Relaxed point defects in NaInSe2 (R-3m)

Each is one defect in a periodic cell, named by the atoms that it adds and removes. Nearby atoms may have rearranged, and its site needn't be the most stable one. Unless it was free, the lattice is the bulk crystal's, which may come from another functional.

One interstitial H atom (HIn12Na12Se24, charge +1), loosely relaxed in r2SCAN:
49
Lattice="-7.9946 2.3078 -6.9608 -1.9986 -8.0774 -6.9608 -9.9932 1.1539 6.9608" pbc="T T T"
In -9.988 -3.265 -10.654
Se -11.945 -2.356 -8.968
Se -5.991 -5.798 -8.889
Se -8.056 -2.391 -8.915
Se -9.956 -5.899 -8.725
Na -15.98 -4.61 -6.977
Na -9.976 -1.171 -6.981
Na -12.001 -4.596 -6.938
Na -7.93 -4.624 -6.899
Se -3.955 -6.891 -5.065
Se -12.059 -0.045 -5.12
Se -7.946 -6.916 -5.006
Se -18.009 -3.47 -4.974
Se -13.99 -3.466 -5.026
Se -9.968 -3.433 -5.018
Se -5.967 -3.422 -5.027
Se -7.984 0.053 -5.001
In -10.131 1.136 -3.71
In -13.965 -5.773 -3.484
In -9.986 -5.759 -3.487
In -5.991 -5.743 -3.491
In -12 -2.325 -3.496
In -7.991 -2.299 -3.482
In -3.989 -2.277 -3.498
In -13.998 1.147 -3.473
In -5.941 1.122 -3.48
In -15.98 -2.335 -3.446
Se -1.994 -1.178 -1.952
Se -9.971 -1.101 -1.968
Se -11.938 2.283 -2.001
Se -11.99 -4.605 -1.937
Se -8.004 -4.63 -1.939
Se -13.982 -1.156 -1.941
Se -5.987 -1.186 -1.94
Se -15.99 2.296 -1.931
H -8.636 0.822 -1.689
Na -11.961 0.065 -0.051
Na -11.97 -6.915 -0.026
Na -6.027 -3.518 -0.041
Na -13.993 -3.431 -0.032
Na -9.976 -3.444 -0.028
Na -15.988 0.011 -0.017
Na -3.992 -0.007 -0.029
Na -7.886 -0.132 0.213
Se -11.955 -2.188 1.839
Se -13.962 1.184 1.916
Se -9.949 1.169 1.938
Se -7.996 -2.345 1.977
In -9.972 -1.14 3.49

One interstitial H atom (HIn12Na12Se24, charge -1), relaxed in r2SCAN:
49
Lattice="-7.9946 2.3078 -6.9608 -1.9986 -8.0774 -6.9608 -9.9932 1.1539 6.9608" pbc="T T T"
In -10.049 -3.46 -10.428
Se -6.03 -5.776 -8.924
Se -12.031 -2.286 -8.872
Se -8.022 -2.297 -8.92
Se -9.91 -5.69 -8.814
Na -11.999 -4.588 -6.97
Na -7.963 -4.581 -6.959
Na -16.078 -4.581 -6.92
Na -9.997 -1.105 -6.921
Na -8.036 2.272 -6.939
Se -7.604 -0.203 -5.279
Se -8 -6.907 -5.062
Se -4.042 -6.765 -5.066
Se -9.989 -3.432 -5.056
Se -12.16 -0.028 -5.11
Se -14.012 -3.464 -5.049
Se -18.03 -3.444 -5.05
Se -6.007 -3.434 -5.047
H -9.08 0.66 -4.377
In -14.056 1.14 -3.578
In -14.001 -5.769 -3.493
In -10.005 -5.76 -3.512
In -6.01 -5.69 -3.538
In -16.026 -2.318 -3.508
In -11.992 -2.279 -3.539
In -8.016 -2.25 -3.51
In -4.019 -2.292 -3.484
In -6.042 1.153 -3.5
In -10.212 1.309 -3.243
Se -12.025 -4.645 -1.971
Se -8.02 -4.612 -1.97
Se -14.001 -1.18 -1.987
Se -16.004 2.303 -1.975
Se -10.035 -1.271 -1.892
Se -2.021 -1.158 -1.916
Se -6.023 -1.149 -1.937
Se -12.141 2.358 -1.874
Na -15.807 -0.063 -0.163
Na -10.046 -3.49 -0.014
Na -6.062 -3.469 -0.026
Na -14.001 -3.441 -0.034
Na -11.989 -0.014 -0.003
Na -8.023 0.02 -0.043
Na -4.001 -0.005 0.013
Se -12.006 -2.278 1.943
Se -8.071 -2.308 1.897
Se -13.931 1.172 1.935
Se -9.986 1.17 1.903
In -10.031 -1.147 3.473
